Relaxed crystal structures

ScAlN2 (I41/amd), relaxed in HSEsol:
{"group": "I4_1/amd", "origin": 1, "cell": {"a": 4.328, "c": 8.31}, "sites": [["Al", "4a", 0, 0, 0], ["Sc", "4b", 0, 0, 0.5], ["N", "8e", 0, 0, 0.2382]]}

AlSiCN (P3m1), relaxed in HSEsol:
{"group": "P3m1", "cell": {"a": 3.077, "c": 4.991}, "sites": [["Al", "1b", "1/3", "2/3", 0], ["C", "1b", "1/3", "2/3", 0.3998], ["Si", "1c", "2/3", "1/3", 0.5107], ["N", "1c", "2/3", "1/3", 0.8709]]}

AlSiCN (P3m1), relaxed in HSEsol:
{"group": "P3m1", "cell": {"a": 3.074, "c": 15.007}, "sites": [["Al", "1b", "1/3", "2/3", 0], ["C", "1b", "1/3", "2/3", 0.1328], ["Si", "1c", "2/3", "1/3", 0.1703], ["C", "1c", "2/3", "1/3", 0.2993], ["Si", "1b", "1/3", "2/3", 0.3368], ["C", "1b", "1/3", "2/3", 0.4658], ["Si", "1c", "2/3", "1/3", 0.5029], ["N", "1c", "2/3", "1/3", 0.6227], ["Al", "1b", "1/3", "2/3", 0.6654], ["N", "1b", "1/3", "2/3", 0.7886], ["Al", "1c", "2/3", "1/3", 0.8325], ["N", "1c", "2/3", "1/3", 0.9557]]}

AlSi4C4N (R3m), relaxed in HSEsol:
{"group": "R3m", "cell": {"a": 3.066, "c": 37.632}, "sites": [["Al", "3a", 0, 0, 0], ["C", "3a", 0, 0, 0.0518], ["Si", "3a", 0, 0, 0.4011], ["C", "3a", 0, 0, 0.4515], ["Si", "3a", 0, 0, 0.801], ["C", "3a", 0, 0, 0.8513], ["Si", "3a", 0, 0, 0.2008], ["C", "3a", 0, 0, 0.2512], ["Si", "3a", 0, 0, 0.6006], ["N", "3a", 0, 0, 0.6475]]}

CuAl2PN4 (I-4), relaxed in HSEsol:
{"group": "I-4", "cell": {"a": 4.239, "c": 8.676}, "sites": [["Al", "2a", 0, 0, 0], ["P", "2b", 0, 0, 0.5], ["Al", "2c", 0, 0.5, 0.25], ["Cu", "2d", 0, 0.5, 0.75], ["N", "8g", 0.2571, 0.2923, 0.1085]]}

CuPN2 (I-42d), relaxed in HSEsol:
{"group": "I-42d", "cell": {"a": 4.434, "c": 7.631}, "sites": [["Cu", "4a", 0, 0, 0], ["P", "4b", 0, 0, 0.5], ["N", "8d", 0.3343, 0.25, 0.125]]}

CuAlSi2N4 (I-4), relaxed in HSEsol:
{"group": "I-4", "cell": {"a": 4.321, "c": 8.268}, "sites": [["Si", "2a", 0, 0, 0], ["Al", "2b", 0, 0, 0.5], ["Si", "2c", 0, 0.5, 0.25], ["Cu", "2d", 0, 0.5, 0.75], ["N", "8g", 0.2054, 0.2655, 0.1181]]}

CuAlPN3 (C2221), relaxed in HSEsol:
{"group": "C222_1", "cell": {"a": 11.925, "b": 4.556, "c": 4.254}, "sites": [["Cu", "4a", 0.9161, 0, 0], ["P", "4a", 0.5806, 0, 0], ["Al", "4a", 0.2512, 0, 0], ["N", "4b", 0, 0.3204, 0.25], ["N", "8c", 0.1637, 0.7156, 0.2001]]}

CuAl2PN4 (I-42m), relaxed in HSEsol:
{"group": "I-42m", "cell": {"a": 4.406, "c": 8.067}, "sites": [["Cu", "2a", 0, 0, 0], ["P", "2b", 0, 0, 0.5], ["Al", "4d", 0, 0.5, 0.25], ["N", "8i", 0.2902, 0.2902, 0.1229]]}

CuAl2PN4 (P-42m), relaxed in HSEsol:
{"group": "P-42m", "cell": {"a": 4.365, "c": 4.081}, "sites": [["Cu", "1a", 0, 0, 0], ["P", "1d", 0.5, 0.5, 0], ["Al", "2f", 0.5, 0, 0.5], ["N", "4n", 0.2836, 0.2836, 0.2389]]}

AlSi4C4N (P3m1), relaxed in HSEsol:
{"group": "P3m1", "cell": {"a": 3.067, "c": 12.531}, "sites": [["Al", "1a", 0, 0, 0], ["C", "1a", 0, 0, 0.1562], ["Si", "1b", "1/3", "2/3", 0.2039], ["C", "1b", "1/3", "2/3", 0.3554], ["Si", "1c", "2/3", "1/3", 0.4035], ["C", "1c", "2/3", "1/3", 0.555], ["Si", "1a", 0, 0, 0.603], ["C", "1a", 0, 0, 0.7547], ["Si", "1b", "1/3", "2/3", 0.8026], ["N", "1b", "1/3", "2/3", 0.9435]]}
